Relaxed structures from a DFT study of NH3 adsorbed on bare monoclinic HfO2(001)

They can include metastable forms and reference structures, such as a clean host or a free molecule. Learned potentials proposed many of the starting structures, and made any amorphous part.

A slab (H3Hf32NO64), relaxed in r2SCAN+rVV10 with the first 24 atoms held:
100
Lattice="10.179 0 0 0 10.3684 0 0 0 27" pbc="T T F"
O 4.043 3.686 5
O 9.132 3.686 5
O 4.043 8.87 5
O 9.132 8.87 5
O 1.29 1.035 5.263
O 6.38 1.035 5.263
O 1.29 6.219 5.263
O 6.38 6.219 5.263
Hf 2.806 4.949 5.895
Hf 7.896 4.949 5.895
Hf 2.806 10.133 5.895
Hf 7.896 10.133 5.895
Hf 0.106 2.399 6.099
Hf 5.196 2.399 6.099
Hf 0.106 7.583 6.099
Hf 5.196 7.583 6.099
O 1.55 3.67 6.667
O 6.64 3.67 6.667
O 1.55 8.854 6.667
O 6.64 8.854 6.667
O 3.633 1.3 6.998
O 8.723 1.3 6.998
O 3.633 6.484 6.998
O 8.723 6.484 6.998
O 3.925 3.968 7.593
O 9.017 3.967 7.589
O 3.924 9.149 7.595
O 9.014 9.151 7.594
O 0.875 1.6 7.983
O 5.963 1.601 7.988
O 0.873 6.786 7.987
O 5.96 6.789 7.99
Hf 2.462 2.817 8.471
Hf 7.554 2.817 8.467
Hf 2.463 7.999 8.477
Hf 7.552 8.001 8.471
Hf 4.746 0.235 8.817
Hf 9.835 0.24 8.816
Hf 4.743 5.423 8.819
Hf 9.834 5.423 8.817
O 1.232 4.182 9.288
O 6.326 4.19 9.279
O 1.231 9.365 9.29
O 6.319 9.359 9.294
O 3.198 1.319 9.726
O 8.288 1.325 9.723
O 3.189 6.497 9.733
O 8.283 6.508 9.728
O 3.591 3.861 10.204
O 8.683 3.868 10.197
O 3.584 9.033 10.216
O 8.672 9.049 10.21
O 0.471 1.018 10.638
O 5.547 0.994 10.649
O 0.46 6.196 10.65
O 5.543 6.183 10.664
Hf 7.134 4.949 11.109
Hf 2.053 4.965 11.111
Hf 2.047 10.139 11.114
Hf 7.125 10.127 11.122
Hf 4.324 2.373 11.46
Hf 9.416 2.38 11.453
Hf 4.313 7.543 11.497
Hf 9.406 7.561 11.468
O 5.946 3.549 11.908
O 0.835 3.593 11.939
O 0.804 8.794 11.94
O 5.904 8.766 11.96
O 7.95 1.226 12.334
O 2.843 1.244 12.351
O 2.829 6.412 12.365
O 7.937 6.405 12.35
O 3.176 3.895 12.922
O 8.279 3.886 12.91
O 3.147 9.1 12.918
O 8.233 9.072 12.935
O 0.145 1.537 13.266
O 5.229 1.522 13.27
O 0.123 6.728 13.282
O 5.201 6.717 13.325
Hf 1.594 2.805 13.802
Hf 6.718 2.775 13.795
Hf 1.581 8.004 13.826
Hf 6.656 7.975 13.845
Hf 3.977 0.247 14.04
Hf 9.074 0.238 14.027
Hf 9.048 5.441 14.033
Hf 3.934 5.394 14.114
O 5.611 4.177 14.613
O 0.421 4.175 14.67
O 0.407 9.373 14.685
O 5.481 9.358 14.683
O 7.849 1.494 14.939
O 7.83 6.703 14.949
O 2.743 6.814 14.937
O 2.765 1.544 14.957
H 3.28 3.28 16.063
N 3.195 4.301 16.056
H 2.237 4.56 16.285
H 3.798 4.653 16.794
